Relaxed structures from a DFT study of Si on S's site in free-standing monolayer 1T-SnS2

They can include metastable forms and reference structures, such as a clean host or a free molecule. Learned potentials proposed many of the starting structures, and made any amorphous part.

A slab (S71SiSn36, charge -1, net moment 1 μB), relaxed in r2SCAN+rVV10:
108
Lattice="21.931 0 0 -10.9655 18.9928 0 0 0 19" pbc="T T F"
S 1.883 1.025 8.038
S 20.047 1.024 8.036
S 5.5 1.056 8.022
S 9.141 1.057 7.987
S 12.789 1.057 7.985
S 16.431 1.057 8.019
S 7.302 4.221 8.022
S 10.965 4.225 7.999
S 14.629 4.222 8.019
S 0.001 4.285 8.04
S -1.836 7.399 8.022
S 1.836 7.399 8.022
S 5.48 7.377 8.019
S 9.136 7.383 8.007
S 12.796 7.384 8.007
S 16.452 7.378 8.019
S 7.314 10.549 7.993
S 14.618 10.549 7.994
S -3.657 10.554 7.985
S 0 10.556 7.98
S 3.658 10.554 7.983
S 10.966 10.554 8.004
S -5.481 13.714 7.983
S -1.828 13.717 7.968
S 1.827 13.717 7.966
S 5.481 13.713 7.98
S 9.143 13.724 8.013
S 12.789 13.724 8.015
S -7.302 16.87 8.02
S -3.651 16.882 7.981
S -0.001 16.884 7.968
S 3.651 16.882 7.977
S 7.302 16.869 8.016
S 3.64 4.212 8.089
S 18.296 4.21 8.089
S 10.967 16.905 8.084
Sn 10.965 0 9.442
Sn -3.655 12.662 9.441
Sn 0 12.663 9.431
Sn 3.655 12.662 9.437
Sn -1.827 15.827 9.432
Sn 1.827 15.827 9.43
Sn 3.652 0.003 9.504
Sn 7.313 -0.002 9.461
Sn 14.618 -0.002 9.457
Sn 18.279 0.001 9.501
Sn 5.497 3.151 9.519
Sn 9.142 3.162 9.466
Sn 12.788 3.162 9.464
Sn 16.433 3.15 9.515
Sn 0 6.328 9.506
Sn 7.308 6.33 9.486
Sn 10.966 6.332 9.471
Sn 14.624 6.33 9.485
Sn -3.649 6.352 9.518
Sn 3.65 6.352 9.519
Sn -5.481 9.503 9.462
Sn -1.827 9.501 9.459
Sn 1.827 9.5 9.458
Sn 5.482 9.503 9.46
Sn 9.139 9.497 9.467
Sn 12.793 9.496 9.467
Sn -7.305 12.661 9.46
Sn 7.305 12.66 9.457
Sn 10.966 12.666 9.479
Sn -9.117 15.823 9.513
Sn -5.479 15.826 9.458
Sn 5.479 15.826 9.453
Sn 9.118 15.822 9.51
Sn 1.849 3.179 9.564
Sn 20.081 3.176 9.572
Sn 10.963 18.97 9.565
S 7.362 2.105 10.946
S 10.966 2.104 10.923
S 14.57 2.105 10.944
S 9.148 5.277 10.937
S 12.784 5.276 10.936
S 10.966 8.443 10.934
S -3.677 8.489 10.944
S 0.001 8.483 10.933
S 3.678 8.491 10.943
S 7.316 8.452 10.934
S 14.616 8.451 10.934
S -5.478 11.61 10.919
S -1.826 11.623 10.908
S 1.827 11.623 10.907
S 5.478 11.611 10.917
S 9.133 11.599 10.93
S 12.798 11.599 10.931
S -7.281 14.73 10.941
S 7.281 14.73 10.938
S -3.641 14.766 10.908
S 0.001 14.772 10.896
S 3.643 14.766 10.905
S -5.449 17.917 10.933
S -1.814 17.929 10.91
S 1.816 17.929 10.908
S 5.448 17.917 10.929
Si 0.003 2.111 11.034
S 3.777 2.077 11.01
S 18.151 2.075 11.009
S 5.504 5.289 10.966
S 16.428 5.288 10.964
S -1.86 5.4 11.01
S 1.861 5.399 11.01
S 10.965 14.748 10.958
S -9.049 17.848 11.006
S 9.047 17.847 11.005

A slab (S71SiSn36, charge -1, net moment 1 μB), relaxed in r2SCAN+rVV10:
108
Lattice="21.931 0 0 -10.9655 18.9928 0 0 0 19" pbc="T T F"
S 2.112 0.393 7.443
S 20.548 1.409 7.503
S -0.118 4.744 7.911
S 3.66 4.318 7.991
S 5.555 1.008 8.079
S 9.159 1.048 8.225
S 7.298 4.233 8.176
S 5.483 7.446 8.226
S 1.829 7.567 8.216
S 12.794 1.064 8.286
S 16.408 1.11 8.293
Si 0.474 1.309 8.338
S 10.961 4.232 8.278
S 14.632 4.245 8.339
S 9.13 7.398 8.301
S -1.952 7.587 8.276
S -0.026 10.638 8.325
S 3.672 10.627 8.324
S -1.838 13.733 8.344
S 1.838 13.751 8.337
S -7.288 16.674 8.293
S -3.642 16.834 8.27
S 0.015 16.886 8.297
S 3.684 16.894 8.327
S 18.321 4.248 8.39
S 12.781 7.394 8.351
S 16.425 7.413 8.36
S 10.955 10.535 8.397
S 14.603 10.541 8.384
S -3.695 10.62 8.362
S 7.31 10.565 8.364
S 12.779 13.647 8.41
S -5.484 13.681 8.371
S 5.506 13.73 8.386
S 7.382 16.772 8.401
S 9.146 13.68 8.452
S 10.946 16.813 8.546
Sn 1.64 3.455 9.204
Sn 5.395 3.136 9.53
Sn -7.296 18.946 9.461
Sn 3.607 6.377 9.599
Sn -0.085 6.485 9.623
Sn 10.97 0.018 9.738
Sn 9.099 3.159 9.686
Sn 7.264 6.309 9.69
Sn -3.655 18.99 9.655
Sn 14.637 0.039 9.764
Sn 18.27 0.064 9.818
Sn -1.686 3.248 9.831
Sn 12.789 3.171 9.763
Sn 16.486 3.186 9.816
Sn 10.94 6.314 9.775
Sn 14.614 6.326 9.824
Sn -3.661 6.37 9.813
Sn 5.461 9.5 9.781
Sn 9.113 9.465 9.827
Sn 16.439 9.503 9.842
Sn -1.864 9.568 9.81
Sn 1.825 9.569 9.756
Sn -3.664 12.68 9.839
Sn 0.003 12.706 9.8
Sn 3.662 12.7 9.821
Sn -5.462 15.804 9.8
Sn -1.817 15.85 9.767
Sn 1.846 15.863 9.783
Sn 5.502 15.853 9.827
Sn 12.777 9.466 9.851
Sn 7.297 12.638 9.878
Sn 10.954 12.608 9.913
Sn 14.63 12.621 9.865
Sn 12.826 15.711 9.88
Sn 9.115 15.75 9.965
Sn 10.992 18.679 10.273
S 3.464 2.067 10.789
S 1.759 5.21 10.984
S 7.212 2.127 11.08
S 5.376 5.219 11.052
S -5.507 18.001 11.103
S 10.908 2.126 11.192
S 14.582 2.13 11.242
S 9.064 5.245 11.178
S -1.802 5.517 11.247
S 3.632 8.403 11.193
S 7.259 8.378 11.229
S 0.021 8.497 11.204
S -1.848 17.978 11.189
S 1.826 17.974 11.228
S 18.202 2.165 11.328
S 12.744 5.264 11.254
S 16.431 5.304 11.287
S 10.926 8.393 11.286
S 14.597 8.431 11.305
S -3.683 8.499 11.295
S 9.104 11.538 11.345
S -5.482 11.607 11.326
S 1.832 11.644 11.267
S 5.457 11.576 11.301
S 12.795 11.553 11.342
S -1.819 11.654 11.294
S -7.273 14.716 11.328
S -3.639 14.808 11.278
S 0.005 14.817 11.255
S 3.654 14.807 11.28
S -8.88 17.842 11.305
S 5.48 17.962 11.256
S 7.269 14.724 11.376
S 10.99 14.696 11.397
S 9.127 17.821 11.557

A slab (S71SiSn36, charge -1, net moment 1 μB), relaxed in HSE06:
108
Lattice="21.9573 0 0 -10.9787 19.0156 0 0 0 19" pbc="T T F"
S 5.506 1.058 8.034
S 9.153 1.057 7.991
S 12.805 1.058 7.992
S 16.451 1.058 8.037
S 7.308 4.226 8.031
S 10.979 4.23 8.004
S 14.65 4.226 8.033
S -1.839 7.408 8.038
S 1.839 7.408 8.038
S 5.483 7.385 8.032
S 9.146 7.394 8.015
S 12.813 7.393 8.016
S 16.474 7.385 8.034
S -3.662 10.566 7.994
S 0 10.568 7.989
S 3.662 10.566 7.993
S 7.322 10.563 8.005
S 10.979 10.569 8.016
S 14.636 10.563 8.006
S -5.489 13.73 7.993
S -1.83 13.733 7.973
S 1.831 13.733 7.973
S 5.489 13.73 7.993
S 9.154 13.744 8.034
S 12.803 13.744 8.034
S -7.312 16.887 8.036
S -3.656 16.9 7.987
S 0 16.903 7.972
S 3.656 16.901 7.988
S 7.312 16.888 8.037
S 1.888 1.023 8.059
S 20.068 1.024 8.062
S 3.639 4.215 8.11
S 18.318 4.214 8.113
S 0 4.292 8.064
S 10.978 16.925 8.11
Sn 10.979 -0.001 9.431
Sn -3.659 12.678 9.432
Sn 0 12.678 9.421
Sn 3.659 12.677 9.432
Sn -1.829 15.846 9.421
Sn 1.829 15.846 9.421
Sn 3.659 0.001 9.505
Sn 18.299 0.001 9.509
Sn 5.506 3.152 9.519
Sn 9.154 3.165 9.454
Sn 12.803 3.165 9.455
Sn 16.451 3.152 9.522
Sn 0.001 6.337 9.51
Sn 7.316 6.337 9.479
Sn 10.979 6.339 9.461
Sn 14.641 6.337 9.481
Sn -3.653 6.361 9.523
Sn 3.654 6.361 9.522
Sn -5.488 9.514 9.457
Sn -1.829 9.513 9.454
Sn 1.83 9.513 9.454
Sn 5.488 9.514 9.455
Sn 9.15 9.508 9.461
Sn 12.808 9.508 9.462
Sn -7.313 12.675 9.457
Sn 7.313 12.676 9.457
Sn 10.979 12.681 9.482
Sn -9.126 15.841 9.522
Sn -5.484 15.845 9.452
Sn 5.485 15.844 9.453
Sn 9.126 15.842 9.522
Sn -3.655 19.013 9.451
Sn 3.655 19.013 9.453
Sn 1.855 3.184 9.574
Sn 20.102 3.183 9.578
Sn 10.979 18.988 9.571
S 7.377 2.106 10.924
S 10.978 2.107 10.897
S 14.58 2.106 10.927
S 5.514 5.295 10.947
S 9.161 5.282 10.911
S 12.796 5.282 10.912
S 16.444 5.296 10.95
S -3.682 8.505 10.928
S 0 8.497 10.916
S 3.682 8.505 10.926
S 7.325 8.461 10.912
S 10.979 8.451 10.91
S 14.632 8.462 10.913
S -5.484 11.624 10.899
S -1.828 11.638 10.885
S 1.828 11.638 10.884
S 5.484 11.624 10.898
S 9.143 11.61 10.913
S 12.814 11.611 10.913
S -7.284 14.745 10.926
S 7.284 14.745 10.927
S -3.643 14.783 10.884
S 0 14.79 10.87
S 3.644 14.783 10.884
S 10.979 14.763 10.949
S -5.449 17.937 10.913
S -1.815 17.949 10.883
S 1.815 17.949 10.884
S 5.449 17.936 10.915
Si 0.001 2.112 11.028
S 3.789 2.076 10.999
S 18.168 2.076 11.002
S -1.862 5.412 11.002
S 1.864 5.411 11.001
S -9.053 17.868 10.998
S 9.054 17.867 11

A slab (S71SiSn36, charge -2), relaxed in r2SCAN+rVV10:
108
Lattice="21.931 0 0 -10.9655 18.9928 0 0 0 19" pbc="T T F"
S 0.001 4.322 7.846
S -0.001 10.562 7.845
S -1.832 13.721 7.845
S 1.828 13.72 7.839
S 1.919 0.999 7.862
S 20.014 0.999 7.857
S 5.506 1.054 7.918
S 9.141 1.056 7.88
S 12.787 1.056 7.875
S 16.425 1.055 7.908
S 7.287 4.215 7.923
S 10.964 4.222 7.891
S 14.643 4.217 7.919
S -1.841 7.405 7.892
S 1.841 7.404 7.892
S 5.471 7.365 7.912
S 9.132 7.381 7.899
S 12.798 7.383 7.9
S 16.459 7.367 7.913
S -3.662 10.558 7.863
S 3.66 10.556 7.857
S 7.316 10.552 7.882
S 10.966 10.562 7.902
S 14.616 10.553 7.888
S -5.484 13.716 7.877
S 5.484 13.715 7.866
S 9.15 13.741 7.924
S 12.784 13.742 7.929
S -7.3 16.862 7.921
S -3.651 16.881 7.871
S -0.002 16.887 7.851
S 3.649 16.881 7.86
S 7.302 16.862 7.911
S 3.604 4.186 8.012
S 18.327 4.187 8.007
S 10.967 16.943 8.025
Sn 10.965 0.002 9.332
Sn 14.626 0 9.347
Sn -5.476 9.495 9.345
Sn -1.825 9.492 9.33
Sn 1.825 9.492 9.327
Sn 5.476 9.495 9.34
Sn -3.657 12.661 9.323
Sn 0 12.66 9.299
Sn 3.657 12.661 9.314
Sn 7.308 12.669 9.349
Sn -1.83 15.829 9.314
Sn 1.83 15.829 9.308
Sn 5.485 15.832 9.345
Sn 3.635 0.011 9.397
Sn 7.305 0 9.357
Sn 18.295 0.011 9.389
Sn -1.741 3.116 9.44
Sn 1.741 3.116 9.446
Sn 5.461 3.139 9.43
Sn 16.47 3.139 9.423
Sn 9.133 3.16 9.358
Sn 12.798 3.16 9.354
Sn -3.621 6.325 9.413
Sn 0 6.309 9.37
Sn 3.621 6.325 9.415
Sn 7.294 6.322 9.378
Sn 10.965 6.33 9.358
Sn 14.637 6.322 9.377
Sn 9.137 9.497 9.355
Sn 12.794 9.497 9.358
Sn -7.308 12.669 9.358
Sn 10.965 12.681 9.386
Sn -5.485 15.832 9.357
Sn -9.126 15.86 9.439
Sn 9.126 15.86 9.433
Sn 0 0.099 9.456
S 7.364 2.108 10.842
S 10.967 2.107 10.811
S 14.568 2.107 10.835
S 9.148 5.279 10.826
S 12.783 5.278 10.824
S 10.965 8.441 10.822
S 14.616 8.45 10.821
S -3.675 8.49 10.823
S 0.001 8.49 10.796
S 3.676 8.492 10.82
S 7.314 8.452 10.818
S -5.476 11.606 10.805
S -1.824 11.622 10.779
S 1.827 11.623 10.774
S 5.476 11.607 10.796
S 9.13 11.595 10.824
S 12.798 11.594 10.829
S -7.279 14.726 10.846
S 7.276 14.726 10.836
S -3.637 14.76 10.794
S 0.002 14.768 10.769
S 3.638 14.761 10.784
S -5.441 17.914 10.826
S -1.81 17.927 10.797
S 1.813 17.926 10.791
S 5.44 17.913 10.815
S 3.778 2.05 10.919
S 18.152 2.048 10.911
S 5.498 5.29 10.865
S 16.433 5.288 10.861
S -1.833 5.419 10.9
S 1.833 5.421 10.902
S 10.963 14.75 10.877
S -9.021 17.863 10.925
S 9.017 17.862 10.92
Si -0.003 2.118 11.161

A slab (S71SiSn36, charge -2, net moment 2 μB), relaxed in r2SCAN+rVV10:
108
Lattice="21.931 0 0 -10.9655 18.9928 0 0 0 19" pbc="T T F"
S 1.885 1.024 8.045
S 5.493 1.048 8.023
S 12.793 1.045 7.974
S 9.14 1.054 7.975
S 16.438 1.056 8.028
S 7.306 4.226 8.012
S 10.954 4.232 7.981
S 14.643 4.227 8.014
S -1.834 7.393 8.028
S 1.835 7.384 8.025
S 5.475 7.374 8.015
S 9.134 7.37 7.991
S 12.798 7.383 7.994
S 16.454 7.364 8.015
S -3.647 10.557 7.976
S -0.008 10.555 7.974
S 3.666 10.556 7.975
S 7.302 10.558 7.982
S 10.978 10.566 7.992
S 14.606 10.558 7.983
S -5.482 13.716 7.978
S -1.829 13.703 7.955
S 1.829 13.716 7.957
S 5.485 13.706 7.976
S 9.144 13.731 8.017
S 12.787 13.72 8.016
S -7.3 16.877 8.025
S -3.664 16.888 7.972
S 0.011 16.891 7.953
S 3.649 16.888 7.973
S 7.315 16.877 8.026
S 20.046 1.028 8.053
S 3.628 4.214 8.096
S 18.287 4.215 8.1
S -0.004 4.283 8.055
S 10.958 16.911 8.097
Sn 10.966 -0.001 9.431
Sn -3.654 12.662 9.433
Sn 0 12.663 9.423
Sn 3.655 12.662 9.433
Sn -1.826 15.826 9.422
Sn 1.827 15.827 9.423
Sn 3.654 0.001 9.513
Sn 18.277 0.001 9.517
Sn 5.501 3.15 9.523
Sn 9.144 3.161 9.453
Sn 12.787 3.162 9.453
Sn 16.429 3.152 9.525
Sn 0.001 6.329 9.517
Sn 7.31 6.33 9.477
Sn 10.965 6.332 9.456
Sn 14.621 6.331 9.479
Sn -3.653 6.353 9.525
Sn 3.651 6.351 9.524
Sn -5.483 9.503 9.455
Sn -1.828 9.501 9.458
Sn 1.828 9.501 9.456
Sn 5.484 9.502 9.454
Sn 9.139 9.496 9.457
Sn 12.792 9.497 9.457
Sn -7.304 12.659 9.456
Sn 7.306 12.659 9.455
Sn 10.965 12.664 9.479
Sn -9.115 15.82 9.526
Sn -5.477 15.825 9.457
Sn 5.478 15.825 9.457
Sn 9.118 15.822 9.525
Sn -3.65 18.989 9.455
Sn 3.65 18.991 9.457
Sn 1.851 3.175 9.579
Sn 20.079 3.178 9.588
Sn 10.969 18.97 9.576
S 7.377 2.096 10.945
S 10.958 2.096 10.913
S 14.57 2.095 10.947
S 9.15 5.276 10.926
S 12.781 5.287 10.928
S 7.305 8.445 10.929
S 10.977 8.433 10.925
S 14.605 8.445 10.929
S -3.667 8.49 10.948
S -0.007 8.481 10.938
S 3.685 8.487 10.944
S -5.475 11.62 10.915
S -1.826 11.624 10.903
S 1.826 11.634 10.904
S 5.478 11.609 10.913
S 9.131 11.609 10.93
S 12.799 11.597 10.928
S -7.265 14.722 10.947
S 7.284 14.723 10.945
S -3.647 14.758 10.904
S 0.011 14.765 10.89
S 3.63 14.759 10.904
S -5.444 17.917 10.936
S -1.811 17.939 10.903
S 1.813 17.928 10.902
S 5.443 17.924 10.938
Si 0.007 2.105 11.046
S 3.773 2.075 11.02
S 18.149 2.078 11.022
S 5.507 5.299 10.968
S 16.421 5.291 10.97
S -1.863 5.4 11.022
S 1.861 5.398 11.022
S 10.957 14.74 10.97
S 9.048 17.85 11.022
S -9.048 17.855 11.02

A slab (S71SiSn36, charge -2), relaxed in HSE06:
108
Lattice="21.9573 0 0 -10.9787 19.0156 0 0 0 19" pbc="T T F"
S 1.936 0.994 7.866
S 20.024 0.995 7.862
S 5.52 1.055 7.944
S 9.154 1.058 7.913
S 12.801 1.059 7.909
S 16.437 1.056 7.937
S 10.978 4.228 7.93
S 0.001 4.343 7.858
S -1.846 7.42 7.928
S 1.846 7.419 7.927
S 9.143 7.39 7.938
S 12.815 7.391 7.939
S -3.666 10.57 7.901
S -0.001 10.576 7.882
S 3.666 10.569 7.895
S 7.324 10.563 7.922
S 10.98 10.573 7.94
S 14.634 10.564 7.927
S -5.49 13.729 7.91
S -1.833 13.735 7.878
S 1.831 13.735 7.873
S 5.49 13.728 7.901
S -7.304 16.876 7.945
S -3.651 16.898 7.899
S -0.001 16.906 7.882
S 3.65 16.898 7.891
S 7.306 16.876 7.937
S 3.61 4.194 8.042
S 7.296 4.22 7.961
S 14.661 4.222 7.959
S 18.348 4.195 8.039
S 5.476 7.374 7.953
S 16.482 7.376 7.955
S 9.16 13.757 7.96
S 12.8 13.757 7.964
S 10.98 16.96 8.048
Sn 10.979 0.001 9.348
Sn -3.66 12.676 9.342
Sn 0 12.675 9.319
Sn 3.661 12.676 9.335
Sn -1.831 15.847 9.33
Sn 1.831 15.847 9.324
Sn 3.644 0.009 9.403
Sn 18.314 0.009 9.396
Sn 0 0.1 9.429
Sn -1.742 3.119 9.426
Sn 1.743 3.119 9.429
Sn 16.489 3.138 9.445
Sn 9.144 3.163 9.38
Sn 12.813 3.163 9.377
Sn -3.622 6.336 9.44
Sn 0 6.32 9.387
Sn 3.622 6.336 9.439
Sn 7.302 6.328 9.402
Sn 10.979 6.337 9.382
Sn 14.656 6.328 9.402
Sn -5.482 9.507 9.371
Sn -1.826 9.506 9.353
Sn 1.827 9.506 9.35
Sn 5.482 9.507 9.366
Sn 9.148 9.508 9.379
Sn 12.809 9.508 9.382
Sn -7.316 12.684 9.378
Sn 7.316 12.684 9.371
Sn 10.979 12.697 9.406
Sn -5.489 15.85 9.371
Sn 5.489 15.85 9.361
Sn 9.132 15.88 9.449
Sn -3.662 19.014 9.371
Sn 3.663 19.014 9.363
Sn 5.469 3.138 9.45
Sn -9.132 15.88 9.454
S 7.375 2.105 10.847
S 10.98 2.108 10.816
S 14.584 2.104 10.841
S 9.159 5.284 10.833
S 12.799 5.283 10.833
S -3.678 8.504 10.833
S 0.001 8.505 10.802
S 3.679 8.505 10.83
S 7.323 8.461 10.827
S 10.978 8.452 10.83
S 14.634 8.46 10.83
S -5.483 11.622 10.811
S -1.827 11.639 10.785
S 1.829 11.639 10.781
S 5.483 11.623 10.804
S 9.142 11.611 10.831
S 12.813 11.61 10.834
S -7.284 14.745 10.847
S 7.283 14.745 10.839
S -3.64 14.779 10.795
S 0.002 14.787 10.772
S 3.642 14.779 10.787
S -5.443 17.932 10.822
S -1.812 17.947 10.797
S 1.814 17.946 10.793
S 5.443 17.931 10.813
S 3.784 2.043 10.913
S 18.173 2.042 10.907
S 5.502 5.293 10.87
S 16.455 5.291 10.868
S -1.829 5.428 10.902
S 1.83 5.429 10.902
S 10.977 14.773 10.876
S -9.025 17.887 10.915
S 9.023 17.887 10.91
Si -0.001 2.114 11.142

A slab (S71SiSn36), relaxed in r2SCAN+rVV10:
108
Lattice="21.931 0 0 -10.9655 18.9928 0 0 0 19" pbc="T T F"
S 0.099 4.303 7.71
S 19.86 0.822 7.794
S 3.872 4.341 7.805
S 1.933 1.053 7.886
S 5.539 1.039 8.028
S 18.138 4.277 7.973
S 1.827 7.395 8.02
S 5.528 7.442 8.041
S 9.174 1.051 8.117
S 7.387 4.234 8.05
S 10.99 4.219 8.127
S 14.607 4.206 8.138
S -1.846 7.374 8.062
S 9.158 7.41 8.095
S 12.785 7.399 8.104
S 16.426 7.396 8.084
S -0.008 10.544 8.102
S -3.653 10.55 8.087
S 3.653 10.555 8.119
S 7.316 10.584 8.13
S 10.961 10.586 8.13
S 14.607 10.57 8.099
S -5.48 13.716 8.096
S -1.818 13.707 8.119
S -7.319 16.854 8.082
S -3.635 16.859 8.091
S 12.793 1.042 8.177
S 16.402 1.033 8.201
S 1.828 13.709 8.157
S 5.463 13.714 8.178
S 9.137 13.759 8.19
S 12.765 13.76 8.154
S 7.27 16.827 8.187
S 0.012 16.873 8.152
S 3.643 16.869 8.198
S 10.948 17.009 8.315
Sn 20.154 3.014 8.722
Sn 2.067 3.209 8.989
Sn -0.011 6.306 9.45
Sn 3.69 6.354 9.427
Sn 5.557 3.15 9.454
Sn 7.33 6.343 9.526
Sn 18.239 6.329 9.535
Sn 1.822 9.486 9.55
Sn -7.314 18.987 9.479
Sn -3.639 18.982 9.541
Sn 9.162 3.166 9.577
Sn 12.789 3.162 9.628
Sn 16.422 3.163 9.613
Sn 10.966 6.342 9.578
Sn 14.598 6.343 9.567
Sn -5.493 9.511 9.552
Sn -1.836 9.493 9.557
Sn 5.49 9.505 9.571
Sn 9.144 9.516 9.584
Sn 12.786 9.518 9.575
Sn -7.317 12.682 9.571
Sn -3.662 12.663 9.565
Sn -0.005 12.653 9.595
Sn 3.649 12.651 9.625
Sn 7.306 12.671 9.632
Sn 10.963 12.693 9.631
Sn -5.487 15.836 9.556
Sn -1.83 15.82 9.588
Sn 1.82 15.817 9.64
Sn -9.147 15.87 9.649
Sn -0.001 18.984 9.622
Sn 7.306 18.951 9.605
Sn 5.47 15.816 9.675
Sn 9.131 15.852 9.696
Sn 3.631 18.982 9.678
Sn -0.014 0.13 9.89
S 1.769 5.041 10.738
S 3.587 2.193 10.808
S 5.45 5.258 10.92
S 7.295 2.128 11.004
S 9.121 5.287 11.028
S 16.436 5.299 11.022
S -3.661 8.441 11.006
S 0.008 8.363 10.981
S 3.632 8.361 10.989
S 7.302 8.423 11.026
S 10.965 8.446 11.043
S 14.62 8.451 11.028
S -5.479 11.601 11.027
S -1.834 11.582 11.039
S -7.282 14.762 11.046
S -3.663 14.769 11.036
S -5.47 17.975 10.985
S 10.946 2.119 11.081
S 14.595 2.136 11.115
S 12.784 5.3 11.058
S -1.881 5.371 11.097
S 1.812 11.56 11.058
S 5.463 11.56 11.079
S 9.137 11.592 11.081
S 12.804 11.607 11.057
S 3.631 14.746 11.118
S 7.286 14.725 11.13
S -0.02 14.752 11.076
S 10.974 14.774 11.132
S -8.941 17.916 11.121
S -1.842 17.937 11.054
S 1.793 17.927 11.119
S 5.461 17.954 11.121
S 18.202 2.16 11.195
S 8.947 17.874 11.199
Si -1.651 3.098 11.29

A slab (S71SiSn36), relaxed in HSE06:
108
Lattice="21.9573 0 0 -10.9787 19.0156 0 0 0 19" pbc="T T F"
S 0.097 4.298 7.722
S 19.863 0.826 7.777
S 3.888 4.356 7.808
S 1.947 1.066 7.9
S 5.551 1.045 8.029
S 18.166 4.28 7.963
S 1.832 7.395 8.031
S 5.539 7.453 8.046
S 12.805 1.043 8.149
S 9.182 1.055 8.1
S 7.395 4.243 8.05
S 11.001 4.229 8.11
S 14.624 4.215 8.114
S -1.84 7.374 8.065
S 9.169 7.422 8.093
S 12.799 7.413 8.09
S 16.452 7.405 8.072
S -0.006 10.547 8.1
S -3.653 10.559 8.079
S 3.658 10.56 8.119
S 7.327 10.596 8.131
S 10.974 10.602 8.127
S 14.626 10.586 8.09
S -5.488 13.733 8.087
S -1.82 13.717 8.104
S 1.83 13.716 8.141
S -7.329 16.881 8.085
S -3.641 16.881 8.079
S 0.01 16.889 8.128
S 16.416 1.034 8.181
S 5.471 13.723 8.168
S 9.149 13.774 8.191
S 12.782 13.78 8.156
S 7.281 16.842 8.175
S 3.646 16.885 8.174
S 10.961 17.026 8.323
Sn 20.172 3.009 8.711
Sn 2.089 3.222 8.979
Sn 5.575 3.153 9.447
Sn -0.012 6.304 9.446
Sn 3.703 6.365 9.42
Sn 3.661 0 9.47
Sn 18.262 6.333 9.515
Sn 7.345 6.353 9.515
Sn 14.616 6.352 9.532
Sn -5.498 9.523 9.525
Sn -1.837 9.501 9.541
Sn 1.825 9.494 9.538
Sn -3.665 12.677 9.537
Sn -5.492 15.856 9.534
Sn -3.639 19.004 9.515
Sn 9.178 3.17 9.55
Sn 12.804 3.166 9.586
Sn 16.437 3.166 9.577
Sn 10.983 6.351 9.552
Sn 5.501 9.518 9.559
Sn 9.158 9.529 9.569
Sn 12.804 9.531 9.551
Sn -7.324 12.699 9.55
Sn -0.005 12.665 9.568
Sn 3.653 12.665 9.599
Sn 7.316 12.686 9.614
Sn 10.978 12.71 9.618
Sn -1.831 15.837 9.553
Sn 1.821 15.833 9.599
Sn 5.474 15.833 9.642
Sn -9.156 15.891 9.64
Sn -0.001 19.006 9.58
Sn 3.631 19.003 9.636
Sn 7.309 18.973 9.573
Sn 9.138 15.87 9.681
Sn -0.02 0.12 9.896
S 1.779 5.046 10.715
S 3.613 2.202 10.787
S 5.464 5.267 10.896
S 7.32 2.128 10.97
S 10.966 2.119 11.03
S 9.141 5.292 10.991
S 12.803 5.303 11.008
S 16.451 5.301 10.976
S -3.667 8.45 10.968
S 0.007 8.371 10.954
S 3.64 8.375 10.965
S 7.316 8.435 10.998
S 10.983 8.455 11.006
S 14.64 8.459 10.983
S -5.483 11.615 10.985
S -1.835 11.597 10.999
S 1.813 11.576 11.021
S 5.468 11.577 11.046
S 12.824 11.621 11.022
S -7.283 14.779 11.013
S -3.661 14.787 10.991
S -0.019 14.771 11.026
S -5.466 17.996 10.951
S -1.838 17.957 11.004
S 14.606 2.136 11.059
S -1.892 5.373 11.068
S 9.149 11.607 11.051
S 7.285 14.742 11.093
S 3.631 14.765 11.069
S 10.986 14.791 11.104
S -8.943 17.938 11.1
S 1.794 17.948 11.062
S 5.456 17.974 11.068
S 18.197 2.159 11.156
S 8.936 17.893 11.17
Si -1.68 3.094 11.278
